Relaxed structures: amorphous SiO2/HfO2 with an oxide layer of 50% B and 50% Be

Each slab has the added oxide between SiO2 below and HfO2 above. Learned potentials melted, quenched and relaxed it. DFT then relaxed only its middle, for up to 12 steps.

A slab (B4Be4Hf24O106Si24), relaxed in r2SCAN:
162
Lattice="10.5 0 0 0 10.5 0 0 0 28" pbc="T T F"
O 0.847 8.879 5.122
O 0.932 1.259 5.337
O 0.265 6.257 5.448
O 2.784 7.264 5.464
Si 1.23 7.497 5.892
O 1.045 3.868 6.042
Si 0.783 10.255 5.973
O 8.918 4.305 6.111
O 5.348 8.243 6.074
O 4.71 5.647 6.201
Si 4.135 7.156 6.321
Si 10.377 4.962 6.355
Si 1.398 2.364 6.466
O 9.794 10.191 6.569
O 8.168 1.87 6.692
O 2.973 2.084 6.768
O 4.761 0.127 6.858
O 6.418 3.913 6.889
O 2.071 10.156 6.991
Si 7.937 3.423 7.065
Si 5.804 9.42 7.142
O 7.31 9.97 7.074
Si 8.584 0.428 7.316
Si 3.33 0.616 7.397
Si 5.347 4.935 7.517
O 1.03 7.616 7.521
O 0.608 2.029 7.847
O 10.328 5.417 7.917
O 3.703 7.353 7.879
O 4.253 4.157 8.426
O 5.888 6.121 8.539
O 8.192 3.64 8.639
O 5.713 8.797 8.646
Si 0.256 6.779 8.686
O 9.165 0.664 8.838
Si 4.938 7.411 8.936
O 3.46 0.611 9.005
Si 0.034 1.437 9.235
O 9.498 7.538 9.43
O 1.3 6.313 9.828
Si 3.917 3.791 9.967
O 1.14 0.627 10.084
O 2.595 2.857 10.108
Si 8.675 3.284 10.144
Si 2.649 1.225 10.237
O 10.14 2.671 10.176
O 5.098 2.73 10.309
O 4.632 7.42 10.499
O 7.623 2.255 10.846
O 3.882 5.021 11.024
Si 9.041 7.669 11.008
O 8.795 4.562 11.126
Si 6.202 2.695 11.447
Si 1.205 6.366 11.438
O 7.707 6.776 11.41
O 3.383 0.748 11.572
O 8.727 9.147 11.582
Si 4.054 6.525 11.719
O 10.334 7.125 11.84
O 6.343 4.261 11.9
Si 7.624 5.263 11.989
O 2.539 7.096 11.974
O 1.178 4.9 12.126
O 5.703 1.662 12.607
Si 4.369 0.702 12.845
O 4.86 6.727 13.103
Si 8.991 9.597 13.146
O 4.752 9.678 13.181
O 0.106 9.925 13.214
O 7.727 5.268 13.627
O 8.083 0.273 13.661
Si 1.113 4.726 13.727
O 3.483 1.274 14.06
O 1.155 3.171 14.109
O 8.883 8.273 14.111
B 0.999 9.811 14.208
Be 7.071 1.232 14.258
O 10.369 5.507 14.334
O 2.029 8.945 14.257
O 2.458 5.426 14.362
O 7.652 2.748 14.581
Be 6.975 4.217 14.641
Be 5.369 6.14 14.619
Hf 3.944 8.69 14.68
Hf 8.797 6.519 14.885
O 5.504 4.587 15.094
Hf 2.102 1.942 15.234
O 0.876 0.264 15.282
O 5.939 0.977 15.27
O 6.652 6.908 15.35
B 3.108 5.791 15.458
O 4.027 6.807 15.461
B 8.255 3.02 15.778
O 5.629 8.951 16.017
O 8.089 4.339 16.141
B 6.406 7.884 16.288
O 3.398 9.722 16.47
O 8.744 2.011 16.621
O 3.543 2.251 16.732
O 3.024 5.098 16.653
O 9.428 6.49 16.777
Hf 5.127 0.512 16.892
O 0.946 2.295 16.905
Hf 4.96 4.065 17.049
Hf 10.367 0.587 17.101
O 9.673 9.153 17.155
O 7.033 7.768 17.512
O 5.988 2.458 17.61
Be 10.186 7.625 17.621
O 6.211 5.226 17.945
O 1.246 7.502 17.971
O 6.765 0.132 18.082
Hf 8.098 5.648 18.148
Hf 2.714 9.207 18.346
O 1.34 0.279 18.387
Hf 7.731 2.108 18.447
Hf 2.289 2.459 18.447
Hf 8.093 9.185 18.436
Hf 2.307 5.812 18.483
O 1.276 4.141 18.733
O 9.137 0.586 18.849
O 8.745 3.869 18.841
O 3.821 3.956 18.834
O 3.941 0.325 18.852
O 3.674 7.437 18.877
O 9.142 7.4 18.965
O 2.653 2.197 20.521
O 7.9 2.195 20.517
O 2.648 5.689 20.523
O 7.897 5.689 20.525
O 2.651 9.188 20.524
O 7.899 9.186 20.523
O 5.177 2.19 20.713
O 10.426 2.192 20.718
O 5.174 5.689 20.72
O 10.423 5.691 20.726
O 5.175 9.189 20.718
O 10.425 9.188 20.721
Hf 4.063 0.44 21.007
Hf 9.313 0.44 21.004
Hf 4.06 3.939 21.006
Hf 9.31 3.94 21.01
Hf 4.06 7.437 21.007
Hf 9.31 7.439 21.013
Hf 1.398 2.191 22.105
Hf 6.647 2.191 22.101
Hf 1.397 5.689 22.11
Hf 6.645 5.688 22.108
Hf 1.396 9.188 22.108
Hf 6.645 9.188 22.106
O 0.25 0.441 22.531
O 2.691 0.442 22.477
O 5.5 0.442 22.531
O 7.939 0.442 22.471
O 0.248 3.938 22.537
O 2.688 3.939 22.479
O 5.498 3.938 22.531
O 7.939 3.939 22.482
O 0.248 7.442 22.541
O 2.688 7.439 22.478
O 5.497 7.44 22.534
O 7.938 7.44 22.483
